Relaxed point defects in HgCdTe2 (R3m)

Each is one defect in a periodic cell, named by the atoms that it adds and removes. Nearby atoms may have rearranged, and its site needn't be the most stable one. Unless it was free, the lattice is the bulk crystal's, which may come from another functional.

One interstitial Ne atom (Cd16Hg16NeTe32), relaxed in r2SCAN+rVV10 with the lattice free:
65
Lattice="-9.2369 -5.3329 -7.5333 0 -10.6658 7.5333 -18.4737 -10.6658 7.5333" pbc="T T T"
Te -9.258 -10.756 -0.995
Te -13.88 -10.655 -0.975
Te -6.959 -6.659 -0.976
Hg -9.258 -8.134 -0.073
Hg -23.109 -15.954 -0.015
Hg -13.882 -15.954 -0.015
Hg -16.171 -12.007 -0.029
Hg -11.608 -12.016 -0.015
Hg -4.668 -7.982 -0.032
Te -23.114 -15.998 2.809
Te -18.495 -16.003 2.804
Te -13.877 -15.998 2.809
Te -9.258 -15.998 2.815
Te -16.19 -11.996 2.802
Te -11.567 -11.998 2.809
Te -6.949 -11.998 2.809
Te -9.258 -8.01 2.802
Te -4.644 -7.996 2.804
Te -2.331 -3.999 2.809
Cd -25.42 -17.333 3.739
Cd -20.805 -17.337 3.729
Cd -16.186 -17.337 3.729
Cd -11.571 -17.333 3.739
Cd -18.495 -13.338 3.721
Cd -13.88 -13.33 3.71
Cd -9.258 -13.328 3.739
Cd -11.562 -9.329 3.729
Cd -6.955 -9.329 3.729
Cd -4.645 -5.329 3.729
Cd -18.495 -21.331 3.8
Te -13.955 -13.286 6.538
Te -4.561 -13.286 6.538
Te -23.11 -21.321 6.558
Te -18.495 -21.331 6.602
Te -20.811 -17.339 6.558
Te -16.179 -17.339 6.558
Te -11.557 -17.325 6.558
Te -18.495 -13.323 6.551
Te -9.258 -13.343 6.558
Te -11.557 -9.333 6.558
Te -6.959 -9.333 6.558
Te -2.324 -9.336 6.551
Hg -25.382 -22.682 7.519
Hg -20.819 -22.672 7.505
Hg -18.495 -18.647 7.505
Hg -13.849 -18.648 7.502
Hg -20.769 -14.691 7.519
Hg -16.222 -14.691 7.519
Hg -11.685 -14.597 7.46
Hg -6.832 -14.597 7.46
Hg -9.258 -10.697 7.502
Hg -0.021 -10.665 7.524
Ne -9.258 -15.998 8.459
Te -20.8 -22.661 10.335
Te -18.495 -18.669 10.335
Te -13.873 -18.662 10.337
Te -16.186 -14.665 10.343
Te -11.577 -14.659 10.336
Te -6.939 -14.659 10.336
Cd -23.111 -23.996 11.243
Cd -18.495 -16.001 11.243
Cd -20.81 -19.994 11.254
Cd -16.18 -19.994 11.254
Cd -13.872 -15.994 11.262
Te -16.193 -20.002 14.085
